Relaxed structures: R3m InSe(0001) on I41/a ZrGeO4(001)

5 cells of InSe(0001) on 3 of ZrGeO4(001), with [10-10] along [110]; the film is strained by +2.7% and −1.2% in the plane and −0.4% along its normal. The learned potential PET-MAD placed the film on the substrate, for up to three pairs of terminations. DFT then relaxed up to 6 Å on each side of the interface, with the rest of the substrate held and the rest of the film rigid, and the same atoms of each slab alone.

The interface (21 Ge, 30 In, 84 O, 30 Se and 21 Zr atoms), relaxed in r2SCAN+rVV10:
186
Lattice="4.8685 4.8685 0 -9.7371 4.8685 0 0 0 56" pbc="T T F"
O 1.043 1.233 6.813
O -5.915 3.633 6.813
O -1.047 3.633 6.813
O -3.825 6.102 6.813
O 1.043 6.102 6.813
O -5.915 8.502 6.813
Ge -4.869 4.867 7.547
Ge -0.001 4.867 7.547
Ge 4.868 4.867 7.547
Zr -2.436 2.433 7.774
Zr 2.433 2.433 7.774
Zr -2.436 7.302 7.774
O -1.246 0.885 8.485
O -3.622 3.982 8.485
O 1.246 3.982 8.485
O -6.115 5.753 8.485
O -1.246 5.753 8.485
O -3.622 8.851 8.485
O 1.318 1.591 9.514
O -6.188 3.276 9.515
O -1.319 3.276 9.515
O -3.551 6.46 9.514
O 1.318 6.46 9.514
O -6.188 8.145 9.515
Ge -4.869 2.434 10.339
Ge 0 2.434 10.339
Zr -7.303 4.867 10.33
Zr -2.434 4.867 10.33
Zr 2.434 4.867 10.33
Ge -4.869 7.303 10.339
O -0.842 1.128 11.19
O -4.025 3.741 11.19
O 0.843 3.741 11.19
O -5.711 5.996 11.19
O -0.842 5.996 11.19
O -4.025 8.61 11.19
O -6.463 3.732 12.112
O -1.594 3.732 12.112
O 3.275 3.732 12.112
O -8.143 6.005 12.112
O -3.275 6.005 12.112
O 1.594 6.005 12.112
Zr 0 0 12.98
Ge -2.434 2.434 12.98
Ge 2.434 2.434 12.98
Zr -4.869 4.869 12.98
Zr 0 4.868 12.98
Ge -2.434 7.303 12.98
O -1.137 1.594 13.848
O -3.732 3.275 13.848
O 1.137 3.274 13.848
O -6.006 6.463 13.848
O -1.137 6.463 13.848
O -3.732 8.143 13.848
O -6.006 4.028 14.75
O -1.137 4.028 14.75
O 3.732 4.028 14.75
O -8.6 5.709 14.75
O -3.732 5.709 14.75
O 1.137 5.709 14.75
Zr -4.869 2.434 15.618
Zr 0 2.434 15.618
Ge -7.303 4.869 15.618
Ge -2.434 4.869 15.618
Ge 2.434 4.868 15.618
Zr -4.869 7.303 15.618
O -1.594 1.297 16.486
O -3.275 3.571 16.486
O 1.594 3.571 16.486
O -6.463 6.166 16.486
O -1.594 6.166 16.486
O -3.275 8.44 16.486
O 0.84 1.297 17.389
O -5.709 3.571 17.389
O -0.84 3.571 17.389
O -4.028 6.166 17.389
O 0.84 6.166 17.389
O -5.709 8.44 17.389
Ge 0 0 18.256
Zr -2.434 2.434 18.256
Zr 2.434 2.434 18.256
Ge -4.869 4.869 18.256
Ge 0 4.868 18.256
Zr -2.434 7.303 18.256
O -1.297 0.84 19.124
O -3.571 4.028 19.124
O 1.297 4.028 19.124
O -6.166 5.709 19.124
O -1.297 5.709 19.124
O -3.571 8.897 19.124
O 1.305 1.593 20.05
O -1.304 3.276 20.044
O -3.566 6.461 20.042
O 1.305 6.462 20.049
O -6.172 8.145 20.045
O -6.174 3.276 20.052
Ge -4.868 2.435 20.903
Ge -0.002 2.434 20.901
Zr -7.303 4.869 20.909
Zr -2.435 4.869 20.904
Zr 2.435 4.867 20.906
Ge -4.868 7.303 20.899
O -0.843 1.114 21.728
O -4.027 3.755 21.728
O 0.843 3.752 21.726
O -5.712 5.986 21.727
O -0.842 5.983 21.727
O -4.025 8.62 21.727
O -1.547 3.675 22.739
O 3.314 3.683 22.742
O -3.316 6.058 22.732
O -6.416 3.685 22.764
O -8.185 6.05 22.758
O 1.546 6.058 22.754
Zr -4.861 4.88 23.474
Zr -0.004 4.863 23.471
Zr -4.872 9.73 23.475
Ge -2.431 2.436 23.682
Ge 2.437 2.436 23.684
Ge -2.439 7.299 23.682
O -1.202 1.389 24.418
O -3.653 3.492 24.417
O 1.193 3.465 24.418
O -6.049 6.286 24.419
O -1.21 6.253 24.418
O -3.684 8.325 24.418
Se -0.735 3.177 27.102
Se 3.188 4.115 27.075
Se -7.552 5.096 27.11
Se -3.653 6.04 27.056
Se 0.267 7.023 27.152
In -0.066 0.907 28.337
In -5.884 6.738 28.32
In -2.019 7.689 28.331
In -2.97 3.827 28.356
In 0.937 4.774 28.361
In -0.053 0.899 31.128
In -2.971 3.822 31.133
In 0.93 4.785 31.138
In -5.888 6.737 31.117
In -2.002 7.708 31.125
Se -0.722 3.144 32.376
Se 3.173 4.118 32.376
Se -7.538 5.091 32.376
Se -3.643 6.065 32.376
Se 0.252 7.039 32.376
Se -2.352 1.516 35.483
Se 1.543 2.489 35.483
Se -5.273 4.437 35.483
Se -1.379 5.41 35.483
Se -4.3 8.331 35.483
In -0.707 3.163 36.735
In 3.188 4.136 36.735
In -7.523 5.11 36.735
In -3.628 6.084 36.735
In 0.267 7.057 36.735
In -0.7 3.165 39.528
In 3.195 4.138 39.528
In -7.516 5.112 39.528
In -3.621 6.086 39.528
In 0.274 7.059 39.528
Se -2.345 1.521 40.779
Se 1.55 2.495 40.779
Se -5.266 4.442 40.779
Se -1.371 5.416 40.779
Se -4.292 8.337 40.779
Se -0.08 0.866 43.886
Se -3.001 3.787 43.886
Se 0.893 4.761 43.886
Se -5.923 6.709 43.886
Se -2.028 7.682 43.886
In -2.33 1.54 45.138
In 1.565 2.513 45.138
In -5.251 4.461 45.138
In -1.356 5.434 45.138
In -4.277 8.356 45.138
In -2.324 1.535 47.931
In 1.571 2.509 47.931
In -5.245 4.456 47.931
In -1.351 5.43 47.931
In -4.272 8.351 47.931
Se -0.075 0.866 49.186
Se -2.996 3.787 49.186
Se 0.899 4.761 49.186
Se -5.917 6.708 49.186
Se -2.022 7.682 49.186

The strained slab of R3m InSe(0001) alone (30 In and 30 Se atoms), relaxed in r2SCAN+rVV10:
60
Lattice="4.8685 4.8685 0 -9.7371 4.8685 0 0 0 35.84" pbc="T T F"
Se -0.718 3.143 6.868
Se 3.179 4.116 6.866
Se -7.533 5.089 6.867
Se -3.639 6.064 6.867
Se 0.257 7.037 6.868
In -0.044 0.894 8.122
In -2.966 3.813 8.121
In 0.93 4.787 8.122
In -5.887 6.735 8.121
In -1.992 7.708 8.121
In -0.051 0.898 10.915
In -2.973 3.818 10.915
In 0.922 4.793 10.915
In -5.894 6.739 10.915
In -1.999 7.714 10.914
Se -0.723 3.146 12.164
Se 3.171 4.119 12.164
Se -7.539 5.093 12.164
Se -3.644 6.067 12.164
Se 0.25 7.04 12.164
Se -2.354 1.517 15.271
Se 1.541 2.491 15.271
Se -5.275 4.438 15.271
Se -1.38 5.412 15.271
Se -4.301 8.333 15.271
In -0.709 3.164 16.524
In 3.186 4.138 16.524
In -7.525 5.112 16.524
In -3.63 6.085 16.524
In 0.265 7.059 16.524
In -0.701 3.166 19.316
In 3.194 4.14 19.316
In -7.517 5.114 19.316
In -3.622 6.087 19.316
In 0.273 7.061 19.316
Se -2.346 1.523 20.567
Se 1.549 2.496 20.567
Se -5.267 4.444 20.567
Se -1.372 5.418 20.567
Se -4.294 8.339 20.567
Se -0.082 0.868 23.674
Se -3.003 3.789 23.674
Se 0.892 4.763 23.674
Se -5.924 6.71 23.674
Se -2.029 7.684 23.674
In -2.331 1.541 24.927
In 1.563 2.515 24.927
In -5.253 4.462 24.927
In -1.358 5.436 24.927
In -4.279 8.357 24.927
In -2.326 1.537 27.719
In 1.569 2.51 27.719
In -5.247 4.458 27.719
In -1.352 5.432 27.719
In -4.273 8.353 27.719
Se -0.076 0.867 28.974
Se -2.997 3.789 28.974
Se 0.898 4.762 28.974
Se -5.918 6.71 28.974
Se -2.023 7.683 28.974
